Relaxed surfaces of RbAl2Ag3 (P6/mmm)

Miller indices refer to the conventional cell with roughly a = 5.9 Å, c = 4.3 Å. A slab's termination, or an adsorbate's site, needn't be the most stable one. Unless it was free, the lattice is the bulk crystal's, which may come from another functional.

A (10-10) slab (9 Ag, 6 Al and 3 Rb atoms), relaxed in r2SCAN with the first 6 atoms held:
18
Lattice="4.2131 0 0 0 5.9996 0 0 0 29.7555" pbc="T T F"
Ag 2.107 0 13.146
Rb 0 3 13.146
Al 0 0 14.878
Ag 2.107 1.5 15.744
Ag 2.107 4.5 15.744
Al 0 3 16.61
Rb 0 0 7.467
Ag 2.107 3 8.16
Al 0 3 9.72
Ag 2.107 1.469 10.571
Ag 2.107 4.53 10.571
Al 0 0 11.294
Rb 0 0 18.316
Ag 2.107 3 18.419
Al 0 3 20.316
Ag 2.107 1.468 20.991
Ag 2.107 4.532 20.991
Al 0 0 21.545

A (11-21) slab (30 Ag, 20 Al and 10 Rb atoms), relaxed in r2SCAN with the first 14 atoms held:
60
Lattice="7.3311 0 0 0.0674 14.6621 0 0 0 28.1183" pbc="T T F"
Ag 4.859 2.483 12.837
Ag 4.893 9.814 12.837
Al 4.842 0.045 14.059
Ag 2.404 1.267 14.059
Al 7.297 2.489 14.059
Rb 2.421 4.933 14.059
Ag 6.087 4.933 14.059
Al 4.876 7.376 14.059
Ag 2.438 8.598 14.059
Al 7.331 9.82 14.059
Rb 2.455 12.264 14.059
Ag 6.121 12.264 14.059
Ag 7.281 0.051 15.281
Ag 7.314 7.382 15.281
Rb 4.684 2.643 7.696
Rb 4.757 9.954 7.795
Ag 0.243 14.527 8.435
Ag 1.064 2.485 9.195
Ag 4.737 6.061 9.196
Ag 1.314 9.902 9.193
Ag 4.951 13.612 9.184
Al 2.588 0.27 9.313
Al 7.047 4.779 9.303
Al 2.536 7.56 9.315
Al 7.187 12.114 9.316
Ag 2.204 5.051 10.243
Ag 2.428 12.387 10.259
Rb 7.08 7.582 11.32
Al 2.646 2.489 11.39
Al 4.872 4.686 11.436
Al 2.682 9.754 11.444
Al 4.958 12.028 11.394
Rb 7.275 0.084 11.642
Ag 0.083 3.638 11.707
Ag 3.67 7.194 11.72
Ag 0.174 11.001 11.71
Ag 3.778 14.597 11.699
Ag 1.172 2.671 16.398
Ag 4.76 6.227 16.411
Ag 1.132 9.93 16.419
Ag 4.735 13.526 16.409
Rb 4.898 9.781 16.476
Al 2.161 0.111 16.674
Al 7.302 5.179 16.683
Al 2.197 7.376 16.728
Al 7.283 12.499 16.724
Rb 5.094 2.283 16.798
Ag 2.638 4.814 17.875
Ag 2.482 12.14 17.859
Al 2.306 2.305 18.803
Al 5.126 5.086 18.815
Al 2.255 9.595 18.805
Al 5.054 12.413 18.802
Ag 0.105 3.804 18.922
Ag 3.779 7.38 18.924
Ag 7.29 10.915 18.935
Ag 3.596 14.626 18.925
Ag 4.667 10 19.683
Rb 0.153 14.573 20.323
Rb 0.159 7.222 20.422

A (21-30) slab (36 Ag, 24 Al and 12 Rb atoms), relaxed in r2SCAN with the first 28 atoms held:
72
Lattice="8.4262 0 0 0 15.8734 0 0 0 27.683" pbc="T T F"
Ag 2.107 3.401 11.878
Ag 6.32 3.401 11.878
Rb 0 11.338 11.878
Rb 4.213 11.338 11.878
Al 0 7.937 12.532
Al 4.213 7.937 12.532
Ag 2.107 6.236 12.86
Ag 6.32 6.236 12.86
Ag 2.107 14.173 12.86
Ag 6.32 14.173 12.86
Al 0 4.535 13.187
Al 4.213 4.535 13.187
Rb 0 1.134 13.841
Rb 4.213 1.134 13.841
Ag 2.107 9.071 13.841
Ag 6.32 9.071 13.841
Al 0 13.606 14.496
Al 4.213 13.606 14.496
Ag 2.107 3.968 14.823
Ag 6.32 3.968 14.823
Ag 2.107 11.905 14.823
Ag 6.32 11.905 14.823
Al 0 10.204 15.151
Al 4.213 10.204 15.151
Rb 0 6.803 15.805
Rb 4.213 6.803 15.805
Ag 2.107 14.74 15.805
Ag 6.32 14.74 15.805
Rb 8.404 15.856 7.51
Ag 2.105 8.352 8.093
Al 0.001 12.218 8.728
Al 4.249 12.796 8.898
Ag 6.129 10.895 9.014
Ag 2.326 11.021 8.998
Ag 2.061 2.627 9.093
Ag 6.358 2.631 9.105
Al 8.397 9.374 9.057
Rb 4.184 5.536 9.349
Rb 8.352 5.717 9.298
Al 4.235 9.055 9.354
Ag 6.491 13.656 9.848
Ag 1.967 13.686 9.856
Al 4.21 2.045 10.467
Al 0.004 2.236 10.636
Ag 6.404 8.553 10.825
Ag 2.056 8.565 10.947
Al 4.227 14.828 10.912
Ag 2.072 0.503 10.958
Ag 6.362 0.504 10.965
Al 0.001 14.774 11.288
Al 4.214 3.367 16.395
Ag 2.148 1.764 16.718
Ag 6.285 1.765 16.725
Ag 6.269 9.576 16.736
Al 0.014 3.313 16.771
Ag 2.191 9.588 16.858
Al 4.217 0.031 17.047
Al 8.423 0.223 17.216
Ag 2.278 4.485 17.835
Ag 6.18 4.455 17.827
Al 0.022 9.086 18.329
Rb 8.397 12.605 18.334
Rb 4.138 12.424 18.385
Al 4.184 8.767 18.625
Ag 2.145 15.51 18.578
Ag 6.274 15.514 18.59
Ag 6.539 7.12 18.685
Ag 1.916 7.246 18.669
Al 0.036 5.346 18.785
Al 4.214 5.923 18.955
Ag 6.318 9.789 19.59
Rb 4.191 2.285 20.173
